Relaxed structures: R-3m SmSI(0001) on I-42d CuGaS2(110)

7 cells of SmSI(0001) on 3 of CuGaS2(110), with [10-10] along [1-10]; the film is strained by −1.6% and −4.9% in the plane and +3.2% along its normal. The learned potential PET-MAD placed the film on the substrate, for up to three pairs of terminations. DFT then relaxed up to 6 Å on each side of the interface, with the rest of the substrate held and the rest of the film rigid, and the same atoms of each slab alone.

The interface (36 Cu, 36 Ga, 28 I, 100 S and 28 Sm atoms), relaxed in r2SCAN+rVV10:
228
Lattice="4.3727 6.0972 0 -14.9392 6.0972 0 0 0 57.6" pbc="T T F"
S -3.189 2.336 7.285
S -11.691 8.434 7.285
S -5.254 8.434 7.285
S -7.486 5.406 7.609
S -1.048 5.406 7.609
S -9.55 11.504 7.609
Cu -7.807 3.237 8.138
Cu -1.369 3.237 8.138
Ga -12.011 6.47 8.129
Ga -5.573 6.471 8.129
Ga 0.864 6.471 8.129
Cu -9.871 9.334 8.138
Cu -4.084 2.87 9.306
Cu -12.586 8.968 9.306
Cu -6.149 8.968 9.306
S 0.088 2.283 9.517
S -10.68 5.25 9.484
S -4.242 5.25 9.484
S 2.195 5.25 9.484
Ga -8.563 6.092 9.481
Ga -2.126 6.092 9.481
Ga 4.312 6.092 9.481
S -8.414 8.38 9.517
S -1.976 8.38 9.517
Cu -11.732 6.092 11.346
Cu -5.294 6.093 11.346
Cu 1.143 6.093 11.346
S -3.174 2.287 11.35
Ga -7.451 3.061 11.36
Ga -1.013 3.061 11.36
S -7.455 5.346 11.368
S -1.018 5.346 11.368
S -11.676 8.384 11.35
S -5.239 8.384 11.35
Ga -9.515 9.158 11.36
S -9.52 11.443 11.368
Cu 0 0 13.237
S 0.029 2.285 13.238
Ga -4.251 3.049 13.237
Ga 2.186 3.049 13.237
S -10.657 5.336 13.235
S -4.219 5.337 13.235
S 2.218 5.337 13.235
Cu -8.502 6.097 13.237
Cu -2.065 6.097 13.237
S -8.472 8.382 13.238
S -2.035 8.382 13.238
Ga -6.316 9.146 13.237
S -3.187 2.288 15.114
Cu -7.47 3.049 15.112
Cu -1.032 3.049 15.112
S -7.44 5.334 15.111
S -1.003 5.334 15.111
Ga -11.721 6.097 15.112
Ga -5.283 6.097 15.112
Ga 1.154 6.097 15.112
S -11.689 8.385 15.114
S -5.252 8.385 15.114
Cu -9.534 9.146 15.112
S -9.505 11.431 15.111
Ga 0 0 16.988
S 0.031 2.288 16.986
Cu -4.251 3.049 16.988
Cu 2.186 3.049 16.988
S -10.659 5.334 16.99
S -4.221 5.334 16.99
S 2.216 5.334 16.99
Ga -8.502 6.097 16.988
Ga -2.065 6.097 16.988
S -8.47 8.385 16.986
S -2.033 8.385 16.986
Cu -6.316 9.146 16.988
S -3.189 2.285 18.862
Ga -7.47 3.049 18.864
Ga -1.032 3.049 18.864
S -7.438 5.337 18.866
S -1.001 5.337 18.866
Cu -11.721 6.097 18.864
Cu -5.283 6.097 18.864
Cu 1.154 6.097 18.864
S -11.691 8.382 18.862
S -5.254 8.382 18.862
Ga -9.534 9.146 18.864
S -9.503 11.434 18.866
Cu 0 0 20.74
S 0.029 2.285 20.741
Ga -4.251 3.049 20.74
Ga 2.186 3.049 20.74
S -10.657 5.336 20.738
S -4.219 5.337 20.738
S 2.218 5.337 20.738
Cu -8.502 6.097 20.74
Cu -2.065 6.097 20.74
S -8.472 8.382 20.741
S -2.035 8.382 20.741
Ga -6.316 9.146 20.74
S -3.187 2.288 22.617
Cu -7.47 3.049 22.615
Cu -1.032 3.049 22.615
S -7.44 5.334 22.614
S -1.003 5.334 22.614
Ga -11.721 6.097 22.615
Ga -5.283 6.097 22.615
Ga 1.154 6.097 22.615
S -11.689 8.385 22.617
S -5.252 8.385 22.617
Cu -9.534 9.146 22.615
S -9.505 11.431 22.614
Ga 0.007 0.01 24.484
S 0.01 2.295 24.49
Cu -4.263 3.039 24.506
Cu 2.171 3.039 24.501
S -10.65 5.332 24.5
S -4.211 5.333 24.5
S 2.223 5.332 24.502
Ga -8.492 6.106 24.485
Ga -2.055 6.106 24.486
S -8.492 8.39 24.486
S -2.051 8.391 24.488
Cu -6.333 9.136 24.499
S -7.385 5.33 26.333
S -0.961 5.329 26.343
S -9.466 11.419 26.337
S -3.208 2.202 26.366
Ga -1.082 3.039 26.384
S -11.713 8.291 26.358
S -5.273 8.312 26.36
Ga -9.588 9.129 26.377
Ga -3.144 9.137 26.379
Cu -11.614 5.952 26.521
Cu -5.164 5.975 26.518
Cu 1.263 5.96 26.521
Ga -6.593 9.513 27.742
Cu -0.341 0.147 27.756
Ga -4.522 3.395 27.761
Ga 1.914 3.353 27.779
Cu -8.791 6.272 27.77
Cu -2.382 6.277 27.769
S -0.025 2.317 28.263
S -8.512 8.444 28.256
S -2.081 8.446 28.264
S -10.666 5.42 28.508
S -4.249 5.409 28.51
S 2.172 5.37 28.513
I -4.478 3.151 31.523
I -0.515 4.952 31.485
I -8.119 5.806 31.483
I -4.157 7.583 31.511
I -11.791 8.425 31.451
I -0.839 0.588 31.558
I -7.809 10.155 31.562
Sm 0.591 2.617 33.563
Sm -7.058 3.484 33.565
Sm -3.04 5.229 33.558
Sm -10.698 6.092 33.554
Sm 0.962 6.96 33.576
Sm -6.693 7.838 33.575
Sm -10.329 10.455 33.578
S -1.935 2.938 34.431
S 2.077 4.667 34.428
S -5.57 5.542 34.422
S -13.219 6.428 34.429
S -1.57 7.29 34.43
S -9.228 8.15 34.429
S -5.209 9.906 34.429
S 0.566 2.569 36.468
S -7.086 3.44 36.468
S -3.078 5.182 36.468
S -10.73 6.053 36.468
S 0.93 6.924 36.468
S -6.722 7.795 36.468
S -10.365 10.408 36.468
Sm -1.964 2.886 37.32
Sm 2.044 4.629 37.32
Sm -5.608 5.5 37.32
Sm -13.26 6.371 37.32
Sm -1.6 7.242 37.32
Sm -9.252 8.113 37.32
Sm -5.244 9.855 37.32
I -0.878 0.556 39.371
I -4.522 3.169 39.371
I -0.514 4.911 39.371
I -8.165 5.782 39.371
I -4.157 7.524 39.371
I -11.809 8.395 39.371
I -7.801 10.137 39.371
I 0.599 2.609 42.741
I -7.053 3.48 42.741
I -3.045 5.222 42.741
I -10.697 6.093 42.741
I 0.963 6.964 42.741
I -6.688 7.835 42.741
I -10.332 10.448 42.741
Sm -1.961 2.891 44.792
Sm 2.047 4.633 44.792
Sm -5.605 5.504 44.792
Sm -13.257 6.375 44.792
Sm -1.597 7.246 44.792
Sm -9.249 8.117 44.792
Sm -5.24 9.859 44.792
S -0.849 0.597 45.644
S -4.492 3.21 45.644
S -0.484 4.952 45.644
S -8.136 5.823 45.644
S -4.128 7.565 45.644
S -11.78 8.436 45.644
S -7.771 10.178 45.644
S -1.998 2.847 47.647
S 2.01 4.589 47.647
S -5.641 5.46 47.647
S -13.293 6.331 47.647
S -1.633 7.202 47.647
S -9.285 8.073 47.647
S -5.277 9.815 47.647
Sm -0.884 0.553 48.449
Sm -4.528 3.166 48.449
Sm -0.519 4.908 48.449
Sm -8.171 5.779 48.449
Sm -4.163 7.521 48.449
Sm -11.815 8.392 48.449
Sm -7.807 10.134 48.449
I 0.567 2.576 50.454
I -7.085 3.447 50.454
I -3.077 5.189 50.454
I -10.729 6.06 50.454
I 0.931 6.931 50.454
I -6.721 7.802 50.454
I -10.364 10.415 50.454

The strained slab of R-3m SmSI(0001) alone (28 I, 28 S and 28 Sm atoms), relaxed in r2SCAN+rVV10:
84
Lattice="4.3727 6.0972 0 -14.9392 6.0972 0 0 0 32" pbc="T T F"
I -0.864 0.574 6.442
I -4.508 3.187 6.442
I -0.5 4.929 6.442
I -8.152 5.8 6.442
I -4.144 7.542 6.442
I -11.795 8.413 6.442
I -7.787 10.155 6.442
Sm 0.593 2.605 8.5
Sm -7.059 3.476 8.5
Sm -3.051 5.218 8.5
Sm -10.703 6.089 8.5
Sm 0.957 6.961 8.5
Sm -6.695 7.831 8.5
Sm -10.339 10.444 8.5
S -1.937 2.926 9.364
S 2.072 4.668 9.364
S -5.58 5.539 9.364
S -13.232 6.41 9.364
S -1.572 7.281 9.364
S -9.224 8.152 9.364
S -5.216 9.894 9.364
S 0.56 2.561 11.412
S -7.092 3.431 11.412
S -3.084 5.174 11.412
S -10.736 6.045 11.412
S 0.924 6.916 11.412
S -6.728 7.787 11.412
S -10.371 10.4 11.412
Sm -1.97 2.878 12.263
Sm 2.038 4.62 12.263
Sm -5.614 5.491 12.263
Sm -13.266 6.362 12.263
Sm -1.606 7.233 12.263
Sm -9.258 8.104 12.263
Sm -5.25 9.847 12.263
I -0.884 0.547 14.315
I -4.528 3.16 14.315
I -0.52 4.903 14.315
I -8.171 5.774 14.315
I -4.163 7.516 14.315
I -11.815 8.387 14.315
I -7.807 10.129 14.315
I 0.593 2.601 17.685
I -7.059 3.472 17.685
I -3.051 5.214 17.685
I -10.703 6.085 17.685
I 0.957 6.956 17.685
I -6.694 7.827 17.685
I -10.338 10.44 17.685
Sm -1.967 2.883 19.736
Sm 2.041 4.625 19.736
Sm -5.611 5.496 19.736
Sm -13.263 6.367 19.736
Sm -1.603 7.238 19.736
Sm -9.255 8.109 19.736
Sm -5.247 9.851 19.736
S -0.855 0.588 20.588
S -4.498 3.201 20.588
S -0.49 4.944 20.588
S -8.142 5.815 20.588
S -4.134 7.557 20.588
S -11.786 8.428 20.588
S -7.777 10.17 20.588
S -2.004 2.839 22.59
S 2.004 4.581 22.59
S -5.647 5.452 22.59
S -13.299 6.323 22.59
S -1.639 7.194 22.59
S -9.291 8.065 22.59
S -5.283 9.807 22.59
Sm -0.89 0.545 23.393
Sm -4.534 3.158 23.393
Sm -0.526 4.9 23.393
Sm -8.178 5.771 23.393
Sm -4.169 7.513 23.393
Sm -11.821 8.384 23.393
Sm -7.813 10.126 23.393
I 0.561 2.568 25.397
I -7.091 3.439 25.397
I -3.083 5.181 25.397
I -10.735 6.052 25.397
I 0.925 6.923 25.397
I -6.727 7.794 25.397
I -10.37 10.407 25.397
